Relaxed structures from a DFT study of Sn on Ga's site next to a vacancy of Ga in GaN (P63mc)

They can include metastable forms, forms that only their symmetry keeps from distorting, and reference structures, such as a clean host or a free molecule. Many lattices were held, and may come from another functional. Learned potentials proposed many of the starting structures, and made any amorphous part.

A supercell with the defect (76 Ga, 78 N and 1 Sn atoms, charge -2), relaxed in r2SCAN:
155
Lattice="11.1438 -2.7574 5.1846 -1.592 -8.2721 10.3692 6.3679 -5.5148 -10.3692" pbc="T T T"
N 7.961 -6.439 -8.423
Ga 6.364 -7.354 -7.772
N 9.539 -7.359 -5.818
N 12.708 -7.36 -5.825
N 6.363 -7.342 -5.842
N 4.772 -4.594 -5.818
Ga 9.531 -9.2 -5.161
Ga 4.777 -6.444 -5.173
Ga 7.942 -6.447 -5.159
Ga 11.123 -6.438 -5.176
Ga 6.357 -9.194 -5.121
N 6.526 -9.104 -3.281
N 9.597 -9.202 -3.217
N 12.753 -9.191 -3.233
N 15.92 -9.192 -3.247
N 4.781 -6.427 -3.229
N 7.974 -6.394 -3.219
N 11.143 -6.433 -3.225
N 3.197 -3.684 -3.229
N 6.371 -3.668 -3.237
Ga 7.925 -10.095 -2.604
Ga 11.163 -10.112 -2.581
Ga 14.335 -10.117 -2.585
Ga 6.362 -7.396 -2.603
Ga 9.535 -7.362 -2.597
Ga 12.73 -7.357 -2.588
Ga 15.899 -7.367 -2.577
Ga 4.786 -4.61 -2.597
Ga 7.965 -4.581 -2.59
N 6.462 -12.92 -0.676
N 14.338 -10.102 -0.655
N 7.975 -10.112 -0.63
N 11.162 -10.114 -0.628
N 9.556 -7.35 -0.637
N 12.737 -7.353 -0.638
N 3.171 -7.311 -0.636
N 6.382 -7.314 -0.636
N 4.783 -4.592 -0.64
N 7.966 -4.579 -0.638
N 11.145 -4.592 -0.64
N 3.203 -1.851 -0.642
N 4.776 -9.957 -0.515
Sn 4.776 -11.88 -0.132
Ga 11.175 -11.956 0.017
Ga 8.011 -11.939 -0.001
Ga 6.385 -9.151 -0.02
Ga 9.564 -9.193 -0.002
Ga 12.756 -9.2 0.022
Ga 4.778 -6.435 -0.006
Ga 7.965 -6.419 -0.007
Ga 11.146 -6.432 -0.001
Ga 14.325 -6.434 0.006
Ga 3.193 -3.685 -0.003
Ga 6.371 -3.675 0
Ga 1.613 -0.956 -0.003
Ga 14.346 -11.952 0.064
N 14.175 -11.861 1.905
N 1.582 -6.425 1.946
N 3.179 -3.678 1.948
N 9.519 -3.717 1.948
N 9.537 -14.711 1.957
N 4.768 -11.969 1.992
N 7.945 -11.951 1.954
N 11.104 -11.959 1.964
N 3.154 -9.174 1.97
N 6.39 -9.181 1.972
N 9.559 -9.19 1.954
N 12.728 -9.151 1.964
N 4.771 -6.434 1.956
N 7.955 -6.442 1.951
N 11.139 -6.422 1.952
N 6.354 -3.681 1.955
Ga 6.374 -12.88 2.609
Ga 9.541 -12.868 2.598
Ga 12.776 -12.851 2.579
Ga 14.339 -10.152 2.582
Ga 4.771 -10.082 2.558
Ga 7.968 -10.106 2.592
Ga 11.162 -10.117 2.578
Ga 6.366 -7.354 2.592
Ga 9.554 -7.351 2.582
Ga 3.17 -7.345 2.594
Ga 12.734 -7.339 2.592
Ga 1.582 -4.592 2.595
Ga 4.764 -4.599 2.594
Ga 7.943 -4.61 2.587
Ga 11.142 -4.578 2.574
Ga 3.179 -1.848 2.601
Ga 6.361 -1.837 2.587
N 14.232 -15.674 4.507
N 1.591 -10.113 4.548
N 4.777 -10.11 4.529
N 7.966 -10.111 4.548
N 11.142 -10.107 4.541
N 3.187 -7.351 4.547
N 6.365 -7.352 4.547
N 9.551 -7.35 4.538
N 12.731 -7.333 4.546
N 1.594 -4.599 4.526
N 4.767 -4.595 4.545
N 7.94 -4.611 4.542
N 11.142 -4.586 4.537
N 6.371 -12.871 4.553
N 9.541 -12.872 4.553
N 12.723 -12.868 4.552
Ga 12.685 -14.694 5.183
Ga 4.776 -11.947 5.178
Ga 7.957 -11.946 5.194
Ga 11.139 -11.946 5.182
Ga 14.313 -11.906 5.163
Ga 3.186 -9.19 5.177
Ga 6.367 -9.194 5.174
Ga 9.555 -9.189 5.185
Ga 12.73 -9.177 5.177
Ga 1.589 -6.424 5.181
Ga 4.774 -6.433 5.187
Ga 7.956 -6.445 5.188
Ga 11.139 -6.429 5.182
Ga 6.354 -3.682 5.189
Ga 9.53 -3.71 5.178
N 12.73 -14.705 7.138
N 7.966 -11.931 7.142
N 11.134 -11.944 7.137
N 3.198 -9.191 7.133
N 6.374 -9.193 7.125
N 9.555 -9.182 7.131
N 1.618 -6.438 7.13
N 4.792 -6.434 7.135
N 7.967 -6.436 7.131
N 11.139 -6.428 7.128
Ga 0.007 -7.358 7.706
Ga 9.546 -12.864 7.778
Ga 12.726 -12.86 7.781
Ga 1.614 -10.124 7.772
Ga 4.784 -10.108 7.774
Ga 7.969 -10.096 7.786
Ga 11.138 -10.103 7.786
Ga 6.377 -7.356 7.779
Ga 9.554 -7.351 7.803
Ga 3.195 -7.347 7.771
N 4.777 -10.112 9.727
N 7.964 -10.098 9.727
N 11.148 -10.106 9.727
N 3.21 -7.358 9.727
N 6.376 -7.359 9.71
N 9.557 -7.351 9.73
Ga 7.965 -11.93 10.371
Ga 11.144 -11.939 10.373
Ga 3.193 -9.191 10.373
Ga 6.372 -9.182 10.364
Ga 9.557 -9.162 10.458
N 11.177 -11.995 12.319
N 9.553 -9.363 12.326
N 6.341 -9.195 12.313
Ga 7.953 -10.112 12.891
